Relaxed surfaces of Ir5Li3NiZn (Cm)

Miller indices refer to the conventional cell with roughly a = 9.6 Å, b = 2.7 Å, c = 10.2 Å, beta = 93.8°. A slab's termination, or an adsorbate's site, needn't be the most stable one. Unless it was free, the lattice is the bulk crystal's, which may come from another functional.

A (100) slab (30 Ir, 18 Li, 6 Ni and 6 Zn atoms), relaxed in PBEsol with the first 24 atoms held:
60
Lattice="5.3255 0 0 0 10.2148 0 0 0 28.6708" pbc="T T F"
Ir 0 4.263 11.629
Ir 2.663 4.263 11.629
Li 1.331 9.979 11.944
Li 3.994 9.979 11.944
Ir 1.331 6.273 12.791
Ir 3.994 6.273 12.791
Zn 0 1.974 12.967
Zn 2.663 1.974 12.967
Ir 0 8.383 13.762
Ir 2.663 8.383 13.762
Li 1.331 4.063 13.946
Li 3.994 4.063 13.946
Ir 1.331 0.3 14.435
Ir 3.994 0.3 14.435
Ni 0 6.155 14.981
Ni 2.663 6.155 14.981
Ir 0 2.376 15.546
Ir 2.663 2.376 15.546
Li 1.331 8.083 15.955
Li 3.994 8.083 15.955
Ir 1.331 4.528 16.412
Ir 3.994 4.528 16.412
Li 0 0.029 16.727
Li 2.663 0.029 16.727
Li 0 8.841 7.075
Zn 1.339 1.865 8.027
Zn 3.987 1.865 8.027
Ir 0 6.355 8.176
Ir 2.663 6.361 8.17
Li 0 3.952 9.09
Li 2.663 3.963 9.08
Ir 1.348 8.277 9.215
Ir 3.977 8.277 9.215
Ir 0 0.225 9.443
Ir 2.663 0.23 9.48
Ni 1.344 5.916 10.268
Ni 3.981 5.916 10.268
Ir 1.332 2.137 10.74
Ir 3.993 2.137 10.74
Li 0 7.809 11.263
Li 2.663 7.822 11.283
Ir 0 6.558 17.524
Ir 2.663 6.557 17.517
Zn 1.327 2.166 17.76
Zn 3.998 2.166 17.76
Li 2.663 4.294 18.648
Ir 1.333 8.649 18.603
Ir 3.993 8.649 18.602
Li 0.001 4.278 18.651
Ir 2.663 0.572 19.329
Ir 0 0.546 19.353
Ni 1.339 6.29 19.637
Ni 3.987 6.29 19.637
Ir 1.358 2.732 20.26
Ir 3.97 2.731 20.26
Li 0 8.067 20.718
Li 2.663 8.122 20.73
Ir 0.001 4.766 21.053
Ir 2.664 4.782 21.064
Li 0.002 1.455 21.927

A (100) slab (15 Ir, 9 Li, 3 Ni and 3 Zn atoms), relaxed in PBEsol with the first 12 atoms held:
30
Lattice="2.6627 0 0 0 10.2148 0 0 0 28.356" pbc="T T F"
Ir 0 4.263 11.629
Li 1.331 9.979 11.944
Ir 1.331 6.273 12.791
Zn 0 1.974 12.967
Ir 0 8.383 13.762
Li 1.331 4.063 13.946
Ir 1.331 0.3 14.435
Ni 0 6.155 14.981
Ir 0 2.376 15.546
Li 1.331 8.083 15.955
Ir 1.331 4.528 16.412
Li 0 0.029 16.727
Li 0 8.848 7.173
Zn 1.331 1.857 7.994
Ir 0 6.368 8.161
Li 0 3.953 9.069
Ir 1.331 8.279 9.249
Ir 0 0.241 9.458
Ni 1.331 5.914 10.26
Ir 1.331 2.14 10.734
Li 0 7.805 11.297
Ir 0 6.545 17.535
Zn 1.331 2.171 17.76
Ir 1.331 8.629 18.614
Li 0 4.25 18.66
Ir 0 0.552 19.305
Ni 1.331 6.27 19.654
Ir 1.331 2.674 20.26
Li 0 8.132 20.759
Ir 0 4.726 21.051

A (201) slab (15 Ir, 9 Li, 3 Ni and 3 Zn atoms), relaxed in PBEsol with the first 10 atoms held:
30
Lattice="2.6627 0 0 -1.3314 11.5198 0 0 0 25.1199" pbc="T T F"
Zn 1.331 0.863 11.415
Li 0 3.171 11.438
Li 1.331 9.947 11.402
Ni 1.331 5.502 11.511
Li 0 7.661 11.596
Ir 1.331 11.47 13.445
Ir 0 4.617 13.489
Ir 1.331 2.3 13.594
Ir 1.331 6.928 13.712
Ir 0 9.251 13.718
Li 1.331 1.035 7.05
Li 0 7.867 7.197
Zn 1.331 10.19 7.162
Ni 0 3.314 7.419
Li 1.331 5.377 7.366
Ir 1.331 2.38 9.248
Ir 0 9.264 9.243
Ir 0 0.107 9.305
Ir 1.331 7.027 9.393
Ir 0 4.722 9.503
Li 1.331 0.674 15.711
Zn 0 3.079 15.717
Li 1.331 5.382 15.709
Ni 0 7.713 15.739
Li 1.331 9.922 15.807
Ir 1.331 6.871 17.705
Ir 1.331 2.25 17.765
Ir 0 4.582 17.836
Ir 0 9.188 17.84
Ir 1.331 11.468 17.872

A (001) slab (10 Ir, 6 Li, 2 Ni and 2 Zn atoms), relaxed in PBEsol with the first 10 atoms held:
20
Lattice="2.6627 0 0 -1.3314 4.7909 0 0 0 32.9451" pbc="T T F"
Li 0 1.188 11.683
Ir 1.331 2.72 13.316
Ni 1.331 0.108 13.555
Ir 0 1.448 15.258
Li 1.331 3.751 15.586
Ir 1.331 0.464 17.359
Zn 0 2.658 17.618
Ir 1.331 4.03 19.37
Li 1.331 1.514 19.768
Ir 0 3.241 21.462
Ir 1.331 1.073 7.293
Zn 0 3.262 7.329
Ir 1.331 4.668 9.189
Li 1.331 2.148 9.577
Ir 0 3.803 11.272
Li 0 0.623 21.911
Ir 1.331 2.185 23.533
Ni 0 4.322 23.793
Ir 0 0.962 25.372
Li 1.331 3.242 25.974

A (20-1) slab (15 Ir, 9 Li, 3 Ni and 3 Zn atoms), relaxed in PBEsol with the first 10 atoms held:
30
Lattice="2.6627 0 0 1.3314 11.0401 0 0 0 26.8074" pbc="T T F"
Ir 1.331 4.379 11.586
Li 1.331 1.887 11.67
Li 1.331 8.086 12.428
Ir 1.331 10.713 12.38
Ir 2.663 5.86 13.375
Ni 2.663 3.323 13.508
Ir 1.331 1.237 14.094
Zn 2.663 9.634 14.308
Ir 1.331 7.49 14.905
Li 1.331 4.64 15.221
Li 2.663 3.794 7.098
Ir 2.663 6.371 7.308
Li 2.663 9.784 7.842
Ir 1.331 1.589 8.005
Ni 1.331 5.143 9.059
Ir 1.331 7.709 9.056
Ir 2.663 3.099 9.641
Zn 2.663 0.4 9.815
Ir 2.663 9.36 10.503
Li 2.663 6.446 10.814
Ir 2.663 2.541 15.989
Li 2.663 0.032 16.054
Ir 2.663 8.915 16.812
Li 2.663 6.29 16.895
Ni 1.331 1.418 17.837
Ir 1.331 3.993 17.804
Ir 1.331 10.441 18.442
Zn 1.331 7.801 18.87
Ir 2.663 5.617 19.265
Li 2.663 2.68 19.588

A (101) slab (15 Ir, 9 Li, 3 Ni and 3 Zn atoms), relaxed in PBEsol with the first 10 atoms held:
30
Lattice="2.6627 0 0 0 14.3866 0 0 0 23.8189" pbc="T T F"
Li 1.331 3.339 10.556
Ir 1.331 9.813 10.65
Ni 0 1.251 11.112
Ir 0 7.524 11.2
Li 1.331 13.388 11.73
Ir 1.331 5.484 12.116
Zn 0 11.177 12.388
Ir 0 3.263 12.794
Li 1.331 8.845 13.093
Ir 1.331 0.989 13.262
Li 0 0.157 7.099
Ir 0 6.275 7.337
Ni 1.331 12.431 7.821
Ir 1.331 4.175 7.955
Li 0 10.006 8.213
Ir 0 2.104 8.728
Zn 1.331 7.697 8.96
Ir 1.331 14.301 9.403
Li 0 5.424 9.754
Ir 0 11.971 9.855
Li 0 6.762 13.856
Ir 0 13.204 14.051
Ni 1.331 4.612 14.48
Ir 1.331 10.942 14.581
Li 0 2.45 15.231
Ir 0 8.907 15.49
Zn 1.331 0.098 15.849
Ir 1.331 6.747 15.963
Li 0 11.963 16.49
Ir 0 4.665 16.606

A (40-1) slab (25 Ir, 15 Li, 5 Ni and 5 Zn atoms), relaxed in PBEsol with the first 20 atoms held:
50
Lattice="2.6627 0 0 1.3314 20.7243 0 0 0 27.2469" pbc="T T F"
Ir 1.331 11.782 11.299
Ni 1.331 15.589 11.621
Ir 1.331 5.424 11.876
Li 1.331 9.226 11.906
Ir 2.663 19.958 12.096
Li 1.331 3.008 12.49
Ir 2.663 13.676 12.638
Li 2.663 17.241 13.014
Ir 2.663 7.254 13.307
Zn 2.663 11.14 13.412
Ir 2.663 0.997 13.657
Ni 2.663 4.804 13.979
Ir 1.331 15.363 14.233
Li 1.331 19.165 14.264
Ir 1.331 9.173 14.454
Li 1.331 12.947 14.847
Ir 1.331 2.891 14.996
Li 1.331 6.456 15.371
Ir 2.663 17.192 15.665
Zn 1.331 0.354 15.77
Ir 2.663 6.509 7.382
Li 2.663 3.923 7.654
Zn 1.331 12.052 8.571
Ir 1.331 8.164 8.802
Ir 1.331 1.923 8.978
Ni 1.331 5.635 9.311
Li 2.663 19.85 9.402
Ir 2.663 10.168 9.646
Ir 2.663 16.368 9.604
Li 2.663 13.873 10.083
Ir 2.663 3.736 10.262
Li 2.663 7.283 10.72
Zn 2.663 1.137 11.002
Ir 1.331 18.054 11.005
Ir 2.663 10.983 16.02
Ni 2.663 14.647 16.258
Ir 2.663 4.596 16.542
Li 2.663 8.437 16.652
Ir 1.331 19.077 16.917
Li 2.663 2.173 17.135
Ir 1.331 12.822 17.301
Li 1.331 16.197 17.67
Ir 1.331 6.412 18.009
Ir 1.331 0.311 18.329
Zn 1.331 10.329 18.261
Ni 1.331 3.892 18.554
Ir 2.663 8.288 19.121
Li 2.663 18.745 19.135
Ir 2.663 2.098 19.591
Li 2.663 5.477 20.01

A (31-1) slab (30 Ir, 18 Li, 6 Ni and 6 Zn atoms), relaxed in PBEsol with the first 20 atoms held:
60
Lattice="6.2375 0 0 -2.1388 10.3372 0 0 0 24.8967" pbc="T T F"
Ir 2.677 0.6 11.196
Ir 3.939 6.777 11.243
Ir 2.331 8.914 11.288
Ir 1.218 2.748 11.365
Ir -0.469 4.827 11.354
Li 5.276 1.063 11.559
Li 0.324 7.174 11.636
Zn -1.369 9.232 11.623
Li 3.739 3.223 11.661
Ni 2.058 5.124 11.683
Ir 0.972 0.933 13.214
Ir 2.234 7.11 13.261
Ir 0.626 9.247 13.306
Ir -0.487 3.081 13.383
Ir 4.064 5.16 13.372
Li 3.571 1.396 13.577
Zn 3.164 9.565 13.641
Li 2.034 3.556 13.679
Ni 0.353 5.457 13.701
Li -1.382 7.508 13.654
Li 4.024 6.485 6.87
Li 2.702 0.36 7.002
Li 0.926 2.696 7.103
Zn 2.055 8.384 7.246
Ir 3.847 10.139 7.215
Ir 1.032 5.979 7.267
Ir -0.478 8.291 7.341
Ir 4.625 2.085 7.43
Ir 2.957 4.227 7.487
Ni -0.858 4.412 7.827
Ir 4.412 0.271 9.189
Ir -0.639 6.464 9.22
Ir 4.038 8.591 9.249
Li 0.849 0.774 9.324
Ir 2.932 2.407 9.363
Ir 1.218 4.474 9.351
Li 2.122 6.818 9.445
Zn 0.392 8.919 9.571
Li 5.491 2.806 9.667
Ni 3.778 4.785 9.756
Ir 5.506 1.265 15.262
Ir 2.345 5.483 15.325
Ir 0.527 7.451 15.257
Ir -1.107 9.553 15.332
Ir 4.038 3.389 15.379
Li 1.836 1.712 15.655
Ni 4.898 5.79 15.733
Li 3.108 7.868 15.7
Li 0.293 3.845 15.796
Zn 1.429 9.873 15.762
Ir 3.814 1.617 17.241
Ir 2.437 3.839 17.329
Ir 0.771 5.907 17.303
Ir -1.124 7.81 17.26
Ir 3.558 10.008 17.295
Ni 3.232 6.188 17.503
Zn -0.175 10.278 17.808
Li 0.358 2.056 18.025
Li 4.883 4.393 18.031
Li 1.669 8.207 18.171

A (113) slab (30 Ir, 18 Li, 6 Ni and 6 Zn atoms), relaxed in PBEsol with the first 20 atoms held:
60
Lattice="4.9725 0 0 1.5948 12.869 0 0 0 24.9259" pbc="T T F"
Li 4.684 6.782 11.236
Zn 3.987 9.353 11.227
Ni 5.433 4.202 11.258
Li 3.241 12.026 11.278
Li 1.144 1.76 11.362
Ir 2.108 6.116 11.564
Ir 1.517 8.724 11.62
Ir 5.666 11.3 11.57
Ir 3.666 1 11.661
Ir 2.977 3.586 11.666
Ni 4.721 2.638 13.291
Li 3.971 5.217 13.269
Zn 3.274 7.788 13.26
Li 2.528 10.462 13.312
Li 0.431 0.196 13.395
Ir 1.395 4.551 13.597
Ir 4.953 9.735 13.603
Ir 2.264 2.022 13.699
Ir 5.776 7.159 13.653
Ir 4.548 12.304 13.694
Li 2.897 2.163 6.678
Li 5.913 9.694 6.689
Li 2.48 4.956 6.953
Zn 5.303 12.488 7.043
Ni 1.846 7.279 7.408
Ir 0.362 1.547 7.545
Ir 3.378 9.221 7.59
Ir 2.877 11.844 7.566
Ir 4.957 4.063 7.659
Ir 4.361 6.714 7.653
Li 2.399 0.767 9.148
Zn 4.736 10.946 9.098
Li 1.912 3.32 9.178
Ni 1.175 5.729 9.202
Li 5.408 8.397 9.178
Ir 4.384 2.563 9.644
Ir 3.691 5.155 9.636
Ir 2.845 7.676 9.597
Ir 2.238 10.319 9.58
Ir 6.413 12.859 9.554
Ni 4.013 1.105 15.249
Zn 2.514 6.199 15.331
Li 3.21 3.579 15.436
Li 1.712 8.87 15.524
Li 6.325 11.457 15.453
Ir 0.689 3.013 15.619
Ir 4.221 8.134 15.619
Ir 1.602 0.494 15.727
Ir 5.057 5.581 15.717
Ir 3.862 10.734 15.733
Ni 5.003 12.464 17.217
Ir 4.924 1.435 17.514
Zn 1.908 4.622 17.608
Ir 3.537 6.589 17.579
Ir 3.069 9.186 17.631
Ir 4.424 3.973 17.661
Ir 2.533 11.786 17.677
Li 1.02 7.297 17.802
Li 2.411 1.909 18.037
Li 5.402 10.13 18.101

A (201) slab (30 Ir, 18 Li, 6 Ni and 6 Zn atoms), relaxed in PBEsol with the first 30 atoms held:
60
Lattice="2.6627 0 0 0 23.0396 0 0 0 27.2393" pbc="T T F"
Zn 1.331 0.863 11.415
Li 0 3.171 11.438
Li 1.331 9.947 11.402
Zn 0 12.383 11.415
Li 1.331 14.69 11.438
Li 0 21.467 11.402
Ni 1.331 5.502 11.511
Ni 0 17.022 11.511
Li 0 7.661 11.596
Li 1.331 19.181 11.596
Ir 1.331 11.47 13.445
Ir 0 22.99 13.445
Ir 0 4.617 13.489
Ir 1.331 16.137 13.489
Ir 1.331 2.3 13.594
Ir 0 13.82 13.594
Ir 1.331 6.928 13.712
Ir 0 9.251 13.718
Ir 0 18.448 13.712
Ir 1.331 20.771 13.718
Li 1.331 0.655 15.643
Li 0 12.175 15.643
Zn 0 3.09 15.657
Li 1.331 5.398 15.68
Zn 1.331 14.61 15.657
Li 0 16.918 15.68
Ni 0 7.73 15.753
Li 1.331 9.889 15.838
Ni 1.331 19.25 15.753
Li 0 21.409 15.838
Zn 1.331 10.103 7.129
Li 0 12.514 7.12
Ni 1.331 14.982 7.447
Li 0 17.238 7.38
Li 0 6.344 7.518
Ir 0 9.213 9.148
Ir 0 0.093 9.34
Ir 1.331 2.397 9.303
Ir 1.331 11.595 9.325
Ir 0 13.917 9.25
Ir 1.331 20.848 9.265
Ir 0 4.664 9.497
Ir 1.331 7.022 9.508
Ir 1.331 16.306 9.492
Ir 0 18.635 9.496
Ir 1.331 2.145 17.694
Ir 0 13.811 17.722
Ir 0 18.384 17.703
Ir 0 4.5 17.84
Ir 1.331 6.863 17.766
Ir 1.331 16.127 17.801
Ir 0 9.176 17.929
Ir 1.331 11.568 17.926
Ir 1.331 20.676 17.876
Ir 0 22.932 17.914
Li 0 2.679 19.793
Ni 1.331 10.04 19.829
Zn 1.331 5.285 19.912
Li 0 7.694 20.005
Li 0 12.295 20.002
